Relaxed point defects in Be4SSe3 (P63mc)

Each is one defect in a periodic cell, named by the atoms that it adds and removes. Nearby atoms may have rearranged, and its site needn't be the most stable one. Unless it was free, the lattice is the bulk crystal's, which may come from another functional.

As in place of one Se atom (AsBe48S12Se35, charge +1, atomic moments summing to 1.3 μB), loosely relaxed in r2SCAN:
96
Lattice="0 0 11.7905 10.7791 6.2233 0 0 12.4466 0" pbc="T T T"
Be 0 0.005 0.1
Be 3.594 6.223 0.083
Be 7.193 12.453 0.076
S 0.003 0.004 2.216
Se 1.799 3.111 2.2
Se 5.396 3.146 2.177
Se 0.005 6.226 2.198
S 3.595 6.228 2.203
Se 7.189 6.239 2.192
Se 1.796 9.336 2.206
Se 5.389 9.334 2.202
Se 8.979 9.34 2.2
Se 3.608 12.454 2.248
S 7.203 12.452 2.203
Se 8.992 15.563 2.197
Be 5.503 13.507 2.847
Be 1.734 1.01 2.935
Be 3.589 4.227 2.904
Be 1.86 7.227 2.925
Be 5.331 7.227 2.922
Be 9.048 7.235 2.922
Be 0.006 10.446 2.931
Be 7.182 10.443 2.909
Be 8.938 13.458 2.914
Be 0 4.151 2.99
Be 7.205 4.17 2.976
Be 3.595 10.36 3.012
Se 3.595 4.147 5.141
S 7.216 4.177 5.133
Se 7.151 10.403 5.148
S 10.774 10.373 5.147
As 5.307 13.455 5.147
Se 1.805 7.229 5.16
Se 5.374 7.244 5.158
Se 9.007 7.272 5.156
S 3.574 10.335 5.163
Se 0.004 10.392 5.165
Se 1.783 13.472 5.169
Se 8.947 13.487 5.153
Be 5.492 3.232 5.842
Be 1.741 3.135 5.877
Be 0 6.15 5.877
Be 7.198 6.188 5.871
Be 1.837 9.347 5.885
Be 5.318 9.351 5.881
Be 9.046 9.375 5.88
Be 3.574 12.322 5.922
Be 8.941 15.602 5.879
Be 3.601 6.226 5.996
Be 0.004 12.443 6.006
Be 7.265 12.404 6.038
Se 1.791 3.113 8.099
S 3.589 6.216 8.101
Se 7.187 6.215 8.093
Se 1.793 9.327 8.109
Se 5.385 9.327 8.102
Se 8.979 9.334 8.098
Se 3.575 12.425 8.134
S 7.17 12.444 8.119
Se 10.772 12.444 8.096
Se 5.395 15.526 8.067
Se 8.982 15.559 8.1
S 10.776 18.665 8.115
Be 1.851 5.219 8.826
Be 5.327 5.227 8.803
Be 9.041 5.219 8.83
Be 3.588 8.226 8.831
Be 10.777 8.224 8.827
Be 5.435 11.429 8.838
Be 8.93 11.435 8.83
Be 7.196 14.454 8.824
Be 7.182 8.294 8.898
Be 1.723 11.434 8.851
Be 3.58 14.512 8.889
Be 10.775 14.518 8.902
S 3.593 2.078 11.047
Se 5.374 5.195 11.036
S 7.187 8.297 11.045
Se -0.001 2.056 11.056
Se 1.811 5.196 11.055
Se 9.003 5.197 11.057
S 0.002 8.301 11.05
Se 3.593 8.278 11.059
Se 1.786 11.423 11.087
Se 5.407 11.418 11.071
Se 8.968 11.418 11.057
Se 7.189 14.506 11.053
Be 5.342 3.09 11.733
Be 1.844 3.085 11.759
Be 0.004 6.289 11.76
Be 7.192 6.285 11.753
Be 1.748 9.302 11.77
Be 5.443 9.299 11.764
Be 8.931 9.304 11.761
Be 3.608 12.519 11.765
Be 9.042 15.533 11.76

As in place of one Se atom (AsBe128S32Se95, charge -1), relaxed in r2SCAN:
256
Lattice="-10.7791 -6.2233 -11.7905 -10.7791 -6.2233 11.7905 -7.186 12.4466 -11.7905" pbc="T T T"
S -17.97 6.209 -21.366
Be -17.968 4.227 -20.655
S -14.371 4.148 -18.423
Se -17.966 4.168 -18.415
Se -16.184 7.243 -18.407
Be -19.811 3.144 -17.712
Be -16.118 3.144 -17.715
Be -14.383 6.171 -17.712
Be -14.371 -0.001 -17.591
Se -17.966 -0.001 -15.48
S -14.374 0.001 -15.474
Se -19.762 3.114 -15.481
Se -16.167 3.115 -15.482
Se -12.579 3.114 -15.48
Se -14.374 6.221 -15.476
Be -16.109 -1.002 -14.754
Be -21.557 2.006 -14.751
Be -14.374 2.006 -14.755
Be -16.23 5.224 -14.752
Be -12.519 5.224 -14.755
Be -10.783 8.229 -14.754
Be -12.637 -1.003 -14.748
Be -25.148 2.073 -14.674
Be -17.965 2.077 -14.686
S -14.377 -4.15 -12.532
Se -23.336 -1.029 -12.522
Se -19.776 -1.029 -12.52
Se -16.152 -1.028 -12.522
Se -12.589 -1.029 -12.52
S -25.146 2.071 -12.544
Se -21.556 2.055 -12.522
S -17.963 2.075 -12.531
Se -14.371 2.056 -12.522
S -10.78 2.079 -12.532
Se -16.185 5.196 -12.517
Se -12.559 5.198 -12.522
Se -10.78 8.276 -12.522
Be -12.618 -3.151 -11.807
Be -16.117 -3.144 -11.816
Be -25.149 0.075 -11.804
Be -17.963 0.06 -11.816
Be -10.766 0.055 -11.807
Be -23.419 3.072 -11.803
Be -19.712 3.08 -11.816
Be -16.218 3.081 -11.815
Be -12.521 3.082 -11.816
Be -9.033 3.079 -11.813
Be -14.371 6.285 -11.816
Be -8.932 9.307 -11.816
Be -10.782 -6.207 -11.685
Be -21.559 0.001 -11.694
Be -14.365 -0.004 -11.696
Be -10.779 6.222 -11.695
Se -14.373 -6.221 -9.585
Se -23.35 -3.117 -9.588
Se -19.765 -3.112 -9.586
Se -16.173 -3.113 -9.588
Se -12.59 -3.106 -9.586
As -8.98 -3.114 -9.582
Se -25.147 -0.009 -9.581
S -21.554 -0.001 -9.578
Se -17.964 0.001 -9.586
S -14.374 0.001 -9.579
Se -10.792 0.01 -9.585
Se -23.345 3.113 -9.581
Se -19.753 3.111 -9.588
Se -16.167 3.112 -9.586
Se -12.574 3.116 -9.588
Se -8.985 3.111 -9.584
Se -14.374 6.226 -9.586
S -10.779 6.223 -9.578
Se -7.186 6.226 -9.586
Se -8.984 9.33 -9.588
Be -19.701 -5.221 -8.861
Be -16.226 -5.221 -8.862
Be -12.501 -5.211 -8.872
Be -9.042 -5.159 -8.879
Be -21.56 -2.003 -8.861
Be -14.366 -2.013 -8.866
Be -23.304 1.008 -8.87
Be -19.823 1.003 -8.862
Be -16.104 1 -8.862
Be -12.626 1.001 -8.866
Be -8.923 0.984 -8.872
Be -17.964 4.215 -8.861
Be -10.777 4.216 -8.862
Be -12.515 7.226 -8.862
Be -9.043 7.227 -8.861
Be -25.146 -2.065 -8.794
Be -17.965 -2.077 -8.791
Be -10.727 -2.105 -8.812
Be -21.564 4.139 -8.795
Be -14.368 4.149 -8.791
Be -7.187 4.147 -8.791
S -14.372 -8.296 -6.637
Se -23.37 -5.197 -6.628
Se -19.744 -5.195 -6.629
Se -16.183 -5.196 -6.628
Se -12.555 -5.194 -6.63
Se -21.56 -2.054 -6.626
S -17.966 -2.074 -6.635
Se -14.373 -2.055 -6.626
S -10.787 -2.071 -6.621
Se -7.178 -2.053 -6.616
Se -23.34 1.029 -6.628
Se -19.78 1.028 -6.626
Se -16.154 1.029 -6.627
Se -12.592 1.028 -6.626
Se -8.966 1.022 -6.629
Se -5.406 1.029 -6.625
S -21.556 4.148 -6.634
S -7.188 4.146 -6.634
Se -17.964 4.169 -6.627
S -14.371 4.15 -6.636
Se -10.778 4.166 -6.627
Se -9 7.249 -6.626
Se -5.373 7.248 -6.627
Se -12.558 7.25 -6.63
Be -16.114 -9.303 -5.917
Be -21.558 -6.283 -5.917
Be -14.362 -6.277 -5.921
Be -23.41 -3.08 -5.92
Be -19.712 -3.08 -5.919
Be -16.217 -3.08 -5.921
Be -12.513 -3.076 -5.922
Be -9.034 -3.082 -5.941
Be -17.968 -0.058 -5.921
Be -10.779 -0.073 -5.922
Be -19.816 3.144 -5.919
Be -16.117 3.143 -5.92
Be -12.627 3.137 -5.921
Be -8.932 3.129 -5.921
Be -5.441 3.138 -5.92
Be -14.372 6.164 -5.917
Be -7.186 6.161 -5.92
Be -17.962 -6.221 -5.798
Be -10.768 -6.216 -5.8
Be -21.567 0.005 -5.801
Be -14.37 -0.001 -5.803
Be -7.186 -0.014 -5.801
Be -10.779 6.221 -5.799
Se -19.763 -9.334 -3.69
Se -16.164 -9.333 -3.691
Se -21.562 -6.224 -3.692
S -17.963 -6.221 -3.685
Se -14.371 -6.225 -3.689
S -10.78 -6.223 -3.678
Se -19.76 -3.111 -3.69
Se -16.169 -3.11 -3.69
Se -12.573 -3.109 -3.686
Se -8.984 -3.111 -3.691
Se -5.387 -3.11 -3.685
S -21.558 -0.001 -3.681
Se -17.965 -0.003 -3.69
S -14.371 0 -3.683
Se -10.78 -0.004 -3.687
S -7.186 0.001 -3.679
Se -3.593 -0.003 -3.692
Se -19.764 3.111 -3.689
Se -16.167 3.112 -3.691
Se -12.577 3.111 -3.69
Se -8.981 3.113 -3.688
Se -5.394 3.114 -3.69
S -17.966 6.22 -3.684
Se -14.373 6.218 -3.691
S -10.78 6.223 -3.682
Be -19.702 -7.22 -2.955
Be -16.229 -7.225 -2.957
Be -12.514 -7.223 -2.963
Be -17.964 -4.219 -2.961
Be -10.775 -4.216 -2.965
Be -19.823 -1.003 -2.963
Be -16.107 -1.003 -2.965
Be -12.634 -1.003 -2.962
Be -8.922 -1.007 -2.967
Be -5.451 -1.002 -2.963
Be -14.373 2.005 -2.964
Be -7.187 2.002 -2.964
Be -16.23 5.222 -2.956
Be -12.517 5.22 -2.961
Be -9.044 5.22 -2.963
Be -21.56 -4.149 -2.892
Be -14.369 -4.148 -2.894
Be -7.19 -4.146 -2.897
Be -17.965 2.075 -2.894
Be -10.779 2.07 -2.896
Be -3.594 2.074 -2.893
Se -21.562 -10.391 -0.745
Se -16.191 -7.253 -0.728
Se -12.558 -7.251 -0.73
Se -19.747 -7.248 -0.746
Se -17.964 -4.166 -0.731
Se -10.779 -4.168 -0.728
S -14.373 -4.149 -0.74
S -7.186 -4.148 -0.74
Se -19.778 -1.026 -0.73
Se -16.151 -1.025 -0.732
Se -12.591 -1.027 -0.727
Se -8.966 -1.028 -0.731
Se -5.408 -1.029 -0.729
Se -1.782 -1.03 -0.732
S -17.965 2.075 -0.74
Se -14.371 2.055 -0.731
S -10.778 2.073 -0.742
Se -7.189 2.055 -0.732
Se -16.186 5.202 -0.727
Be -19.711 -9.365 0.046
Be -14.38 -6.169 -0.027
Be -16.12 -3.142 -0.026
Be -12.629 -3.143 -0.025
Be -8.931 -3.141 -0.027
Be -5.441 -3.142 -0.026
Be -17.964 0.062 -0.025
Be -10.777 0.06 -0.026
Be -3.592 0.06 -0.023
Be -16.219 3.091 -0.027
Be -12.522 3.085 -0.026
Be -9.035 3.081 -0.025
Be -17.98 -6.231 0.105
Be -10.781 -6.223 0.096
Be -14.372 0.002 0.096
Be -7.186 -0.001 0.095
S -17.955 -6.213 2.214
Se -14.373 -6.222 2.201
S -10.779 -6.223 2.214
Se -16.165 -3.108 2.202
Se -12.577 -3.112 2.205
Se -8.981 -3.113 2.203
Se -5.392 -3.113 2.204
S -14.371 0.001 2.213
Se -10.779 0 2.204
S -7.187 -0.001 2.212
Se -16.169 3.112 2.201
Be -18.019 -8.26 2.911
Be -16.238 -5.222 2.926
Be -12.521 -5.224 2.928
Be -9.043 -5.22 2.93
Be -14.374 -2.004 2.929
Be -7.186 -2.005 2.93
Be -16.108 1.009 2.928
Be -12.634 1.005 2.929
Be -10.778 -2.076 3
Be -3.592 -2.071 2.998
Se -12.557 -5.195 5.162
Se -8.999 -5.195 5.162
Se -14.371 -2.056 5.163
S -10.778 -2.074 5.153
Se -7.185 -2.054 5.162
Be -16.127 -9.299 5.87
Be -14.374 -6.284 5.867
Be -12.523 -3.081 5.873
Be -9.033 -3.081 5.878
Be -10.779 -6.223 5.994
Se -12.577 -3.109 8.098
Be -12.516 -7.226 8.83
Be -10.785 -4.22 8.837

As in place of one Se atom (AsBe128S32Se95, atomic moments summing to 0.6 μB), relaxed in r2SCAN:
256
Lattice="-10.7791 -6.2233 -11.7905 -10.7791 -6.2233 11.7905 -7.186 12.4466 -11.7905" pbc="T T T"
S -18.004 6.191 -21.378
Be -17.982 4.2 -20.65
Se -17.969 4.17 -18.418
S -14.376 4.153 -18.425
Be -19.814 3.141 -17.711
Be -16.121 3.144 -17.711
Be -14.377 6.169 -17.716
Be -14.372 0.003 -17.59
Se -17.963 -0.001 -15.481
S -14.368 -0.001 -15.472
Se -19.764 3.112 -15.482
Se -16.164 3.114 -15.481
Se -12.577 3.113 -15.48
Se -14.375 6.224 -15.485
Be -16.106 -1 -14.754
Be -12.632 -1.005 -14.752
Be -21.559 2.006 -14.757
Be -14.371 2.004 -14.756
Be -16.23 5.222 -14.756
Be -12.517 5.222 -14.758
Be -10.78 8.229 -14.757
Be -25.141 2.068 -14.711
Be -17.964 2.076 -14.688
Be -14.369 8.298 -14.683
S -25.118 2.059 -12.571
S -14.369 -4.151 -12.527
Se -23.337 -1.03 -12.523
Se -19.778 -1.025 -12.521
Se -16.151 -1.027 -12.521
Se -12.585 -1.031 -12.517
Se -21.552 2.057 -12.524
S -17.963 2.076 -12.534
Se -14.37 2.052 -12.524
S -10.773 2.069 -12.528
Se -16.184 5.195 -12.523
Se -12.558 5.193 -12.525
S -14.371 8.296 -12.529
Se -10.781 8.276 -12.525
Se -8.97 11.413 -12.526
Be -16.114 -3.141 -11.817
Be -12.611 -3.149 -11.821
Be -10.762 0.046 -11.818
Be -25.152 0.063 -11.827
Be -17.964 0.062 -11.818
Be -19.707 3.084 -11.819
Be -16.217 3.081 -11.819
Be -12.52 3.076 -11.821
Be -9.03 3.081 -11.816
Be -14.37 6.28 -11.817
Be -8.933 9.301 -11.816
Be -10.785 -6.224 -11.707
Be -21.56 0.003 -11.697
Be -14.367 -0.004 -11.696
Be -10.779 6.221 -11.697
Se -14.385 -6.223 -9.587
Se -23.358 -3.09 -9.59
Se -19.761 -3.108 -9.586
Se -16.156 -3.114 -9.587
Se -12.548 -3.128 -9.583
As -8.934 -3.118 -9.629
Se -25.177 0.034 -9.594
S -21.567 0.008 -9.58
Se -17.964 0.002 -9.589
S -14.365 -0.008 -9.577
Se -10.747 -0.031 -9.58
Se -19.766 3.111 -9.59
Se -16.17 3.106 -9.59
Se -12.562 3.091 -9.591
Se -8.986 3.116 -9.585
S -17.962 6.222 -9.58
Se -14.367 6.217 -9.588
S -10.783 6.219 -9.58
Se -7.187 6.228 -9.586
Se -8.991 9.321 -9.587
Be -19.705 -5.218 -8.859
Be -16.235 -5.222 -8.859
Be -12.531 -5.234 -8.855
Be -9.141 -5.232 -8.861
Be -21.557 -1.996 -8.859
Be -14.357 -2.012 -8.855
Be -23.307 1.02 -8.865
Be -19.824 1.004 -8.861
Be -16.104 0.999 -8.859
Be -12.623 0.983 -8.853
Be -8.909 1.012 -8.856
Be -17.966 4.217 -8.861
Be -10.779 4.217 -8.859
Be -16.225 7.223 -8.863
Be -12.516 7.225 -8.862
Be -9.047 7.219 -8.86
Be -25.168 -2.058 -8.79
Be -17.96 -2.073 -8.789
Be -14.366 4.137 -8.794
Be -7.184 4.152 -8.79
Be -10.776 -2.101 -8.692
S -14.369 -8.297 -6.641
Se -23.372 -5.191 -6.627
Se -19.746 -5.195 -6.627
Se -16.186 -5.196 -6.627
Se -12.563 -5.198 -6.622
Se -9.011 -5.192 -6.627
Se -21.559 -2.051 -6.627
S -17.965 -2.076 -6.635
Se -14.37 -2.059 -6.623
S -10.784 -2.074 -6.586
Se -7.186 -2.044 -6.625
Se -23.343 1.035 -6.631
Se -19.779 1.028 -6.628
Se -16.15 1.025 -6.626
Se -12.586 1.024 -6.621
Se -8.96 1.03 -6.622
Se -5.404 1.034 -6.628
S -14.37 4.143 -6.641
S -7.184 4.149 -6.634
Se -17.963 4.167 -6.629
Se -10.778 4.169 -6.626
Se -12.559 7.251 -6.63
Se -9 7.25 -6.627
Se -5.373 7.253 -6.627
Be -16.114 -9.303 -5.929
Be -21.559 -6.281 -5.921
Be -14.375 -6.285 -5.918
Be -23.407 -3.077 -5.92
Be -19.712 -3.081 -5.92
Be -16.221 -3.083 -5.919
Be -12.532 -3.09 -5.902
Be -9.021 -3.082 -5.909
Be -17.966 -0.06 -5.921
Be -10.773 -0.05 -5.904
Be -19.814 3.143 -5.923
Be -16.115 3.14 -5.922
Be -12.624 3.141 -5.92
Be -8.929 3.143 -5.918
Be -5.438 3.145 -5.918
Be -14.371 6.159 -5.93
Be -7.186 6.164 -5.92
Be -17.966 -6.224 -5.803
Be -10.783 -6.222 -5.794
Be -21.563 0.005 -5.803
Be -14.37 -0.002 -5.799
Be -7.181 0.003 -5.793
Be -10.78 6.224 -5.8
Se -19.761 -9.338 -3.696
Se -16.163 -9.333 -3.705
Se -21.557 -6.227 -3.692
S -17.963 -6.222 -3.687
Se -14.374 -6.226 -3.69
S -10.782 -6.223 -3.678
Se -19.761 -3.11 -3.691
Se -16.17 -3.109 -3.691
Se -12.58 -3.113 -3.681
Se -8.981 -3.112 -3.681
Se -5.387 -3.109 -3.692
S -21.559 0.001 -3.685
Se -17.966 -0.002 -3.692
S -14.37 -0.001 -3.682
Se -10.778 0.003 -3.682
S -7.185 0.005 -3.677
Se -3.592 -0.001 -3.691
Se -19.764 3.113 -3.694
Se -16.166 3.111 -3.693
Se -12.576 3.112 -3.691
Se -8.979 3.116 -3.688
Se -5.389 3.116 -3.688
S -17.966 6.22 -3.689
Se -14.372 6.215 -3.705
S -10.78 6.224 -3.683
Be -19.697 -7.227 -2.969
Be -16.23 -7.228 -2.966
Be -12.518 -7.227 -2.964
Be -17.965 -4.218 -2.967
Be -10.78 -4.217 -2.962
Be -19.823 -1.002 -2.966
Be -16.109 -1.001 -2.966
Be -12.634 -1.003 -2.961
Be -8.921 -1.001 -2.962
Be -5.449 -1.001 -2.965
Be -14.372 2.005 -2.965
Be -7.184 2.01 -2.961
Be -16.229 5.22 -2.969
Be -12.517 5.221 -2.967
Be -9.042 5.224 -2.964
Be -21.557 -4.152 -2.894
Be -14.377 -4.151 -2.889
Be -17.966 2.075 -2.897
Be -10.777 2.079 -2.891
Be -3.59 2.075 -2.893
Se -21.546 -10.395 -0.74
Se -19.734 -7.258 -0.74
Se -16.182 -7.248 -0.734
Se -12.558 -7.249 -0.732
Se -17.961 -4.162 -0.737
Se -10.778 -4.167 -0.73
S -14.373 -4.147 -0.736
Se -19.779 -1.028 -0.732
Se -16.152 -1.026 -0.734
Se -12.593 -1.026 -0.729
Se -8.966 -1.028 -0.73
Se -5.408 -1.028 -0.733
S -17.967 2.073 -0.743
Se -14.373 2.056 -0.733
S -10.778 2.076 -0.738
Se -7.185 2.056 -0.728
Se -16.187 5.194 -0.737
Be -19.656 -9.401 -0.043
Be -16.217 -9.363 -0.03
Be -14.372 -6.162 -0.024
Be -16.116 -3.138 -0.022
Be -12.627 -3.141 -0.024
Be -8.93 -3.142 -0.025
Be -5.44 -3.142 -0.026
Be -17.965 0.059 -0.026
Be -10.779 0.061 -0.025
Be -3.594 0.056 -0.026
Be -16.223 3.083 -0.029
Be -12.525 3.083 -0.028
Be -9.033 3.085 -0.024
Be -17.963 -6.218 0.089
Be -10.778 -6.223 0.094
Be -14.373 0.002 0.095
Be -7.187 0 0.096
Se -16.196 -9.319 2.202
S -17.943 -6.171 2.205
Se -14.368 -6.214 2.206
Se -16.156 -3.093 2.207
Se -12.575 -3.11 2.205
Se -8.981 -3.113 2.203
Se -5.395 -3.114 2.203
S -14.37 0.01 2.212
Se -10.784 0.012 2.204
S -7.192 0.001 2.213
Se -16.179 3.113 2.201
Be -17.999 -8.15 2.925
Be -16.212 -5.194 2.931
Be -12.51 -5.219 2.93
Be -14.365 -1.993 2.931
Be -7.188 -2.005 2.929
Be -16.109 1.006 2.93
Be -12.64 1.018 2.931
Be -14.381 -8.292 2.999
Be -10.779 -2.069 2.998
Be -3.596 -2.077 2.997
S -14.372 -8.293 5.154
Se -12.557 -5.194 5.162
Se -8.997 -5.196 5.159
Se -14.37 -2.051 5.163
S -10.779 -2.072 5.152
Se -7.186 -2.056 5.161
Be -16.12 -9.297 5.868
Be -14.372 -6.278 5.87
Be -12.524 -3.08 5.868
Be -9.035 -3.081 5.868
Be -10.777 -6.224 5.986
Se -12.572 -3.111 8.097
Be -12.516 -7.226 8.824
Be -10.779 -4.222 8.823
